Relaxed structures: Fm-3m CoSi2(111) on Pmc21 ScAlN2(110) [wurtzite (10-10)]

8 cells of CoSi2(111) on 3 of ScAlN2(110), with [1-21] along [1-10]; the film is strained by +4.4% and −1.4% in the plane and −0.6% along its normal. The learned potential PET-MAD placed the film on the substrate, for up to three pairs of terminations. DFT then relaxed up to 6 Å on each side of the interface, with the rest of the substrate held and the rest of the film rigid, and the same atoms of each slab alone.

The strained slab of Fm-3m CoSi2(111) alone (32 Co and 64 Si atoms), relaxed in r2SCAN+rVV10:
96
Lattice="0 6.7844 0 -14.8017 0 0 0 0 24" pbc="T T F"
Si -11.529 3.353 6.842
Si -7.829 3.353 6.842
Si -4.128 3.353 6.842
Si -0.428 3.353 6.842
Si -13.38 6.745 6.842
Si -9.679 6.745 6.842
Si -5.979 6.745 6.843
Si -2.278 6.745 6.842
Co -13.38 2.186 7.466
Co -9.679 2.186 7.466
Co -5.979 2.186 7.466
Co -2.278 2.185 7.466
Co -11.529 5.578 7.466
Co -7.829 5.578 7.466
Co -4.128 5.578 7.466
Co -0.428 5.578 7.466
Si -11.529 1.02 8.186
Si -7.829 1.02 8.186
Si -4.128 1.02 8.186
Si -0.428 1.02 8.186
Si -13.379 4.412 8.186
Si -9.679 4.412 8.186
Si -5.979 4.412 8.186
Si -2.278 4.412 8.186
Si -13.377 2.205 9.734
Si -9.677 2.204 9.735
Si -5.977 2.204 9.735
Si -2.276 2.205 9.735
Si -11.527 5.597 9.734
Si -7.827 5.597 9.735
Si -4.126 5.597 9.734
Si -0.426 5.597 9.735
Co -11.527 1.033 10.488
Co -7.826 1.033 10.488
Co -4.126 1.033 10.488
Co -0.425 1.033 10.488
Co -13.377 4.425 10.488
Co -9.677 4.425 10.488
Co -5.976 4.425 10.488
Co -2.276 4.425 10.488
Si -11.527 3.247 11.204
Si -7.826 3.247 11.204
Si -4.126 3.247 11.204
Si -0.426 3.247 11.204
Si -13.377 6.639 11.204
Si -9.677 6.639 11.204
Si -5.976 6.639 11.204
Si -2.276 6.639 11.204
Si -11.525 1.019 12.773
Si -7.824 1.019 12.773
Si -4.124 1.019 12.773
Si -0.424 1.019 12.773
Si -13.375 4.411 12.773
Si -9.675 4.411 12.773
Si -5.974 4.411 12.773
Si -2.274 4.411 12.773
Co -11.528 3.231 13.519
Co -7.827 3.231 13.519
Co -4.127 3.231 13.519
Co -0.427 3.231 13.519
Co -13.378 6.623 13.519
Co -9.678 6.623 13.519
Co -5.977 6.623 13.519
Co -2.277 6.623 13.519
Si -13.375 2.064 14.275
Si -9.675 2.064 14.275
Si -5.974 2.064 14.275
Si -2.274 2.064 14.275
Si -11.525 5.456 14.275
Si -7.824 5.456 14.275
Si -4.124 5.456 14.275
Si -0.424 5.456 14.275
Si -11.527 3.253 15.818
Si -7.827 3.253 15.818
Si -4.126 3.253 15.818
Si -0.426 3.253 15.818
Si -13.377 6.645 15.818
Si -9.677 6.645 15.818
Si -5.977 6.645 15.818
Si -2.276 6.645 15.818
Co -13.378 2.091 16.564
Co -9.678 2.091 16.564
Co -5.977 2.091 16.564
Co -2.277 2.091 16.564
Co -11.528 5.483 16.564
Co -7.827 5.483 16.564
Co -4.127 5.483 16.564
Co -0.427 5.483 16.564
Si -11.529 0.929 17.17
Si -7.829 0.929 17.17
Si -4.128 0.929 17.17
Si -0.428 0.929 17.17
Si -13.38 4.321 17.17
Si -9.679 4.321 17.17
Si -5.979 4.321 17.17
Si -2.278 4.321 17.17
